Relaxed structures: I41/a CaWO4(001) on I-42m Zr3GeO8(001)

1 cell of CaWO4(001) on 1 of Zr3GeO8(001), with [010] along [100]; the film is strained by −4.1% and −4.1% in the plane and +3.2% along its normal. The learned potential PET-MAD placed the film on the substrate, for up to three pairs of terminations. DFT then relaxed up to 6 Å on each side of the interface, with the rest of the substrate held and the rest of the film rigid, and the same atoms of each slab alone.

The interface (7 Ca, 4 Ge, 60 O, 7 W and 12 Zr atoms), relaxed in r2SCAN+rVV10:
90
Lattice="5.0088 0 0 0 5.0088 0 0 0 53.76" pbc="T T F"
O 1.163 1.177 6.63
O 3.839 3.853 6.631
Zr 2.498 0.009 7.588
Zr 5.004 2.514 7.588
O 3.505 1.508 8.48
O 1.502 3.511 8.479
O 1.074 1.077 9.306
O 3.936 3.934 9.306
Ge 0 0 10.217
Zr 2.503 2.506 10.192
O 3.93 1.078 11.129
O 1.079 3.932 11.129
O 1.519 1.519 11.872
O 3.49 3.49 11.872
Zr 2.504 0 12.824
Zr 0 2.504 12.824
O 4.023 0.986 13.775
O 0.986 4.023 13.775
O 1.435 1.435 14.5
O 3.573 3.573 14.5
Zr 0 0 15.437
Ge 2.504 2.504 15.437
O 3.573 1.435 16.374
O 1.435 3.573 16.374
O 0.986 0.986 17.099
O 4.023 4.023 17.099
Zr 2.504 0 18.051
Zr 0 2.504 18.051
O 3.49 1.519 19.002
O 1.519 3.49 19.002
O 1.069 1.069 19.727
O 3.94 3.94 19.727
Ge 0 0 20.664
Zr 2.504 2.504 20.664
O 3.943 1.069 21.595
O 1.066 3.94 21.595
O 1.524 1.52 22.334
O 3.486 3.488 22.334
Zr 2.506 0 23.289
Zr 0 2.504 23.27
O 4.036 0.986 24.22
O 0.983 4.014 24.221
O 1.455 1.401 24.975
O 3.565 3.597 24.975
Ge 2.51 2.499 25.892
Zr 0.005 5.004 25.896
O 3.607 1.46 26.804
O 1.414 3.538 26.804
O 0.883 1.053 27.614
O 4.138 3.945 27.614
W 0.006 2.499 28.349
Ca 2.51 5.003 28.737
O 3.832 1.815 29.482
O 1.189 3.182 29.483
O 1.26 0.727 30.63
O 3.762 4.269 30.63
Ca 2.51 2.499 31.506
W 0.006 5.003 31.646
O 4.193 1.285 32.569
O 0.828 3.715 32.572
O 1.673 1.205 33.461
O 3.348 3.794 33.458
Ca 0.006 2.498 34.465
W 2.511 5.002 34.464
O 3.73 0.824 35.463
O 1.307 4.158 35.472
O 1.309 1.653 36.363
O 3.728 3.326 36.371
W 2.511 2.498 37.373
Ca 0.007 5.001 37.37
O 3.348 1.287 38.377
O 1.674 3.711 38.374
O 0.843 1.289 39.27
O 4.178 3.709 39.273
W 0.007 2.498 40.276
Ca 2.511 5.003 40.277
O 3.811 1.654 41.284
O 1.225 3.328 41.275
O 1.257 0.805 42.212
O 3.777 4.178 42.208
Ca 2.511 2.497 43.222
W 0.007 5.002 43.186
O 4.189 1.218 44.177
O 0.832 3.778 44.177
O 1.654 1.262 45.154
O 3.367 3.734 45.155
Ca 0.005 2.497 46.079
W 2.509 5.001 46.095
O 3.678 0.853 47.096
O 1.334 4.144 47.095

The strained slab of I41/a CaWO4(001) alone (7 Ca, 28 O and 7 W atoms), relaxed in r2SCAN+rVV10:
42
Lattice="5.0088 0 0 0 5.0088 0 0 0 33.6" pbc="T T F"
O 0.865 1.34 7.104
O 4.161 3.657 7.105
W 0.007 2.496 8.12
Ca 2.51 4.999 8.109
O 3.748 1.624 9.053
O 1.271 3.366 9.06
O 1.227 0.83 9.998
O 3.796 4.159 9.998
Ca 2.512 2.493 10.973
W 0.008 4.997 10.99
O 4.196 1.226 11.972
O 0.831 3.761 11.975
O 1.677 1.198 12.891
O 3.351 3.787 12.888
Ca 0.01 2.491 13.896
W 2.514 4.995 13.894
O 3.733 0.817 14.893
O 1.31 4.152 14.902
O 1.312 1.647 15.793
O 3.731 3.32 15.801
W 2.514 2.491 16.803
Ca 0.01 4.995 16.8
O 3.351 1.281 17.808
O 1.678 3.705 17.805
O 0.847 1.283 18.7
O 4.181 3.703 18.703
W 0.01 2.491 19.706
Ca 2.514 4.996 19.708
O 3.815 1.647 20.714
O 1.228 3.321 20.705
O 1.26 0.798 21.643
O 3.78 4.171 21.638
W 0.01 4.995 22.616
Ca 2.514 2.49 22.652
O 4.193 1.211 23.607
O 0.836 3.771 23.607
O 1.657 1.255 24.584
O 3.37 3.728 24.585
Ca 0.009 2.49 25.51
W 2.512 4.995 25.526
O 3.681 0.846 26.526
O 1.338 4.138 26.525

The interface (7 Ca, 4 Ge, 60 O, 7 W and 12 Zr atoms), relaxed in r2SCAN+rVV10:
90
Lattice="5.0088 0 0 0 5.0088 0 0 0 53.76" pbc="T T F"
O 1.334 1.342 6.663
O 3.663 3.671 6.662
Ge 2.499 2.505 7.368
Zr 5.003 0.002 7.599
O 3.58 1.425 8.33
O 1.418 3.585 8.331
O 0.961 0.966 9.265
O 4.038 4.044 9.264
Zr 2.501 0.003 10.155
Zr 5.007 2.507 10.155
O 3.478 1.532 11.085
O 1.53 3.48 11.084
O 1.069 1.069 11.847
O 3.94 3.94 11.847
Ge 0 0 12.784
Zr 2.504 2.504 12.784
O 3.94 1.069 13.721
O 1.069 3.94 13.721
O 1.519 1.519 14.446
O 3.49 3.49 14.446
Zr 2.504 0 15.398
Zr 0 2.504 15.398
O 4.023 0.986 16.349
O 0.986 4.023 16.349
O 1.435 1.435 17.075
O 3.573 3.573 17.075
Zr 0 0 18.011
Ge 2.504 2.504 18.011
O 3.573 1.435 18.948
O 1.435 3.573 18.948
O 0.986 0.986 19.673
O 4.023 4.023 19.673
Zr 2.504 0 20.625
Zr 0 2.504 20.625
O 3.488 1.521 21.577
O 1.518 3.492 21.578
O 1.065 1.071 22.297
O 3.94 3.943 22.297
Ge 5.006 0.003 23.227
Zr 2.502 2.507 23.243
O 3.942 1.057 24.177
O 1.063 3.959 24.177
O 1.502 1.528 24.889
O 3.502 3.491 24.886
Zr 2.506 0.006 25.796
Zr 0 2.514 25.876
O 3.741 1.204 26.837
O 1.256 3.834 26.838
O 1.077 1.278 27.515
O 3.916 3.764 27.507
W 5 0.016 28.315
Ca 2.498 2.521 28.711
O 3.874 0.767 29.471
O 1.116 4.271 29.471
O 1.252 1.765 30.581
O 3.74 3.276 30.581
Ca 2.495 0.016 31.474
W 5 2.52 31.578
O 4.182 1.242 32.518
O 0.81 3.796 32.521
O 1.658 1.31 33.417
O 3.333 3.73 33.414
Ca 5 0.017 34.421
W 2.496 2.522 34.42
O 3.714 1.691 35.419
O 1.292 3.365 35.428
O 1.294 0.861 36.319
O 3.712 4.197 36.326
W 2.495 0.017 37.328
Ca 5.001 2.522 37.326
O 3.333 1.227 38.333
O 1.659 3.812 38.33
O 0.828 1.225 39.226
O 4.163 3.814 39.229
W 5 0.017 40.232
Ca 2.496 2.521 40.233
O 3.796 0.861 41.24
O 1.21 4.195 41.231
O 1.242 1.71 42.168
O 3.761 3.346 42.163
W 5.001 2.522 43.142
Ca 2.496 0.018 43.177
O 4.174 1.297 44.132
O 0.817 3.746 44.133
O 1.639 1.253 45.109
O 3.352 3.789 45.11
Ca 4.999 0.018 46.035
W 2.494 2.522 46.051
O 3.663 1.662 47.052
O 1.319 3.379 47.051
